Relaxed surfaces of InV3O9 (C2/m)

Miller indices refer to the conventional cell with roughly a = 9.4 Å, b = 10.6 Å, c = 6.7 Å, beta = 111.5°. A slab's termination, or an adsorbate's site, needn't be the most stable one. Unless it was free, the lattice is the bulk crystal's, which may come from another functional.

A (10-1) slab (8 In, 72 O and 24 V atoms), relaxed in r2SCAN+rVV10:
104
Lattice="9.086 0 0 0 10.5411 0 0 0 26.3572" pbc="T T F"
O 7.33 0 7.377
O 7.362 3.493 7.352
O 7.362 7.048 7.352
O 0.197 1.749 7.489
O 0.31 5.271 7.519
O 0.197 8.793 7.489
O 4.786 3.076 7.829
O 4.786 7.465 7.829
V 0.178 0 8.005
O 2.103 0 8.111
O 4.738 0 8.14
V 0.303 3.523 8.077
V 0.303 7.018 8.077
In 3.287 1.71 8.419
O 1.955 3.313 8.364
O 1.955 7.228 8.364
In 3.287 8.831 8.419
V 6.242 3.473 8.547
V 6.242 7.068 8.547
V 6.363 0 8.711
O 6.191 5.271 9.04
O 6.545 1.734 9.265
O 6.545 8.807 9.265
O 8.816 0 9.529
O 8.687 3.588 9.588
O 8.687 6.953 9.588
O 3.883 1.724 10.431
O 3.763 5.271 10.399
O 3.883 8.817 10.431
O 5.923 3.523 10.629
O 5.923 7.018 10.629
O 6.148 0 10.792
V 6.039 5.271 11.17
V 6.173 1.787 11.266
O 1.409 1.981 11.254
O 1.409 8.56 11.254
V 6.173 8.754 11.266
O 1.341 5.271 11.487
In 0.025 3.577 11.654
In 0.025 6.964 11.654
V 2.923 1.759 11.847
O 7.687 5.271 11.755
V 2.923 8.782 11.847
O 7.66 2.013 11.913
V 3.09 5.271 11.853
O 7.66 8.528 11.913
O 2.955 0 12.281
O 3.137 3.527 12.448
O 3.137 7.014 12.448
O 5.133 5.271 12.531
O 5.152 1.737 12.642
O 5.152 8.804 12.642
O 0.516 3.534 13.715
O 0.516 7.007 13.715
O 0.536 0 13.827
O 2.532 1.744 13.909
O 2.532 8.798 13.909
O 2.713 5.271 14.076
O 7.095 3.257 14.444
O 7.095 7.284 14.444
V 2.579 0 14.504
V 2.745 3.512 14.51
V 2.745 7.029 14.51
O 7.068 0 14.602
In 5.644 1.694 14.703
In 5.644 8.847 14.703
O 4.327 0 14.87
O 4.26 3.29 15.103
V 8.582 3.484 15.092
V 8.582 7.057 15.092
O 4.26 7.251 15.103
V 8.716 0 15.187
O 8.607 5.271 15.566
O 8.832 1.748 15.729
O 8.832 8.793 15.729
O 1.785 3.547 15.926
O 1.785 6.994 15.926
O 1.905 0 15.958
O 6.068 1.683 16.769
O 5.939 5.271 16.829
O 6.068 8.858 16.769
O 8.209 3.536 17.092
O 8.209 7.005 17.092
O 8.564 0 17.317
V 8.391 5.271 17.646
V 8.512 1.797 17.811
V 8.512 8.744 17.811
In 2.382 3.56 17.938
In 2.382 6.981 17.938
O 3.713 1.958 17.993
O 3.713 8.583 17.993
O 0.931 5.271 18.217
O 3.565 5.271 18.247
V 5.365 1.747 18.28
V 5.365 8.794 18.28
V 5.491 5.271 18.353
O 0.882 2.195 18.529
O 0.882 8.346 18.529
O 5.359 0 18.838
O 5.472 3.522 18.868
O 5.472 7.019 18.868
O 7.393 1.778 19.005
O 7.424 5.271 18.981
O 7.393 8.763 19.005

A (110) slab (4 In, 36 O and 12 V atoms), relaxed in r2SCAN+rVV10:
52
Lattice="6.7533 0 0 1.8622 6.7915 0 0 0 28.0971" pbc="T T F"
O 4.89 1.934 7.048
O 7.883 5.157 7.488
O 7.233 2.572 8.131
V 5.285 2.181 8.542
V 7.34 4.303 8.689
O 5.348 3.989 8.994
O 3.893 1.65 9.447
In 1.795 1.614 9.595
O 3.84 6.229 9.675
O 6.386 1.026 9.751
O 1.896 3.84 9.808
O 6.693 5.698 9.849
V 4.905 5.21 10.391
V 5.435 0.247 10.993
O 4.08 4.244 11.536
O 5.527 6.475 11.685
O 2.068 1.881 11.788
O 8.429 6.227 11.833
O 6.599 3.829 11.948
In 1.977 4.091 11.886
O 5 1.65 12.049
V 3.095 0.98 12.889
V 5.556 3.091 13.033
O 2.114 0.148 13.861
O 3.677 2.371 13.931
O 2.034 4.385 13.968
O 6.581 2.406 14.13
O 4.939 4.42 14.166
O 6.501 6.644 14.236
V 3.059 3.701 15.064
V 5.52 5.812 15.208
O 3.615 5.142 16.048
O 2.016 2.962 16.149
In 6.638 2.701 16.211
O 0.186 0.564 16.264
O 6.548 4.911 16.31
O 3.089 0.317 16.412
O 4.535 2.547 16.561
V 3.18 6.544 17.104
V 3.711 1.582 17.706
O 1.923 1.094 18.248
O 6.72 2.951 18.289
O 2.23 5.766 18.347
O 4.775 0.563 18.422
In 6.82 5.178 18.502
O 4.723 5.142 18.65
O 3.267 2.803 19.104
V 1.276 2.488 19.409
V 3.33 4.61 19.555
O 1.382 4.22 19.966
O 0.732 1.635 20.609
O 3.725 4.858 21.049

A (20-1) slab (6 In, 54 O and 18 V atoms), relaxed in r2SCAN+rVV10:
78
Lattice="8.3694 0 0 1.7312 8.1884 0 0 0 29.2593" pbc="T T F"
O 7.367 5.972 7.405
O 3.517 0.646 7.551
O 1.36 3.307 7.551
O 7.593 2.291 8.842
O 3.812 6.955 8.842
V 7.178 5.819 8.947
V 3.054 0.166 8.974
V 0.794 2.954 8.974
O 5.806 4.707 9.228
O 1.973 1.599 9.476
O 8.572 4.752 9.45
O 6.423 7.404 9.45
In 6.127 2.823 10.173
In 4.029 5.411 10.173
O 4.102 3.325 10.714
O 3.655 0.702 10.888
O 1.443 3.431 10.888
O 7.926 6.425 11.011
O 6.237 0.941 11.118
O 2.211 5.908 11.118
V 2.755 2.233 11.289
V 9.143 5.129 11.351
V 6.909 7.884 11.351
O 7.246 3.71 11.734
O 5.128 6.322 11.734
O 1.048 0.85 11.78
O 2.789 2.261 12.912
O 8.995 5.013 13.057
O 6.765 7.764 13.057
V 1.066 0.864 13.394
V 7.147 3.531 13.429
V 4.933 6.262 13.429
O 6.021 2.355 13.638
O 3.55 5.404 13.638
O 8.617 2.447 13.845
O 6.245 5.062 13.829
O 4.177 7.924 13.845
O 9.84 7.977 13.826
In 6.179 0.445 14.63
In 1.714 5.953 14.63
O 1.649 1.337 15.431
O 7.646 3.951 15.415
O 8.154 6.61 15.434
O 5.448 6.663 15.415
O 4.343 0.995 15.622
O 1.872 4.044 15.622
V 2.961 0.137 15.83
V 0.746 2.868 15.83
V 6.828 5.535 15.865
O 7.268 1.386 16.202
O 2.86 6.824 16.202
O 5.104 4.138 16.348
O 2.765 0.077 17.526
O 0.647 2.689 17.526
O 6.845 5.549 17.479
V 7.12 1.27 17.909
V 2.715 6.703 17.909
V 5.139 4.166 17.97
O 5.682 0.491 18.142
O 1.656 5.458 18.142
O 10.068 8.162 18.249
O 6.45 2.968 18.371
O 4.238 5.697 18.371
O 3.792 3.074 18.545
In 3.864 0.988 19.086
In 1.766 3.576 19.086
O 7.69 1.647 19.809
O 5.921 4.8 19.783
O 3.202 7.183 19.809
O 2.087 1.692 20.031
V 0.716 0.58 20.312
V 7.099 3.445 20.286
V 4.839 6.233 20.286
O 8.669 4.108 20.417
O 5.813 7.632 20.417
O 6.533 3.091 21.709
O 4.376 5.752 21.709
O 0.526 0.427 21.854

A (11-1) slab (4 In, 36 O and 12 V atoms), relaxed in r2SCAN+rVV10:
52
Lattice="7.0422 0 0 -2.6329 7.9445 0 0 0 27.3235" pbc="T T F"
O 5.375 4.976 7.095
O 4.111 2.721 7.886
V 4.415 4.399 8.204
O 2.921 5.344 8.254
O 0.925 4.095 9.037
In 4.511 1.39 9.335
O 1.497 7.37 9.326
O -0.603 2.045 9.687
V 1.826 5.727 9.654
O 5.271 4.428 9.842
V -0.071 3.527 10.277
O 3.1 5.585 10.751
O 3.668 2.477 10.909
O 0.522 5.439 10.92
O 1.101 2.839 11.547
O 2.315 0.36 11.646
V 4.387 4.643 11.7
O -1.158 3.553 12.043
V 2.556 1.92 12.098
O -1.978 5.978 12.346
O 6.305 0.959 12.708
In 0.09 6.446 12.694
O 3.304 4.069 12.886
V -0.051 3.02 13.406
O 3.768 1.482 13.513
O 2.069 6.895 13.478
O 1.488 2.084 13.81
O 0.554 4.615 13.845
V 5.307 0.546 13.918
O -0.68 7.441 14.438
O 5.993 2.607 14.615
In 2.534 5.065 14.629
O 4.601 5.532 14.978
V 2.7 1.646 15.226
O 6.415 0.013 15.28
V -1.763 6.867 15.623
O 2.942 3.206 15.677
O 4.156 0.726 15.776
O 1.588 1.089 16.414
O 2.101 6.071 16.403
O -0.477 5.925 16.572
V 5.328 0.038 17.047
O 4.395 7.083 17.481
O 5.859 1.521 17.637
V 0.798 5.783 17.669
In 0.745 2.176 17.988
O 1.127 4.141 17.997
O 1.698 7.416 18.287
O -0.297 6.166 19.069
V -1.792 7.111 19.12
O 1.145 0.845 19.437
O 4.29 6.534 20.228
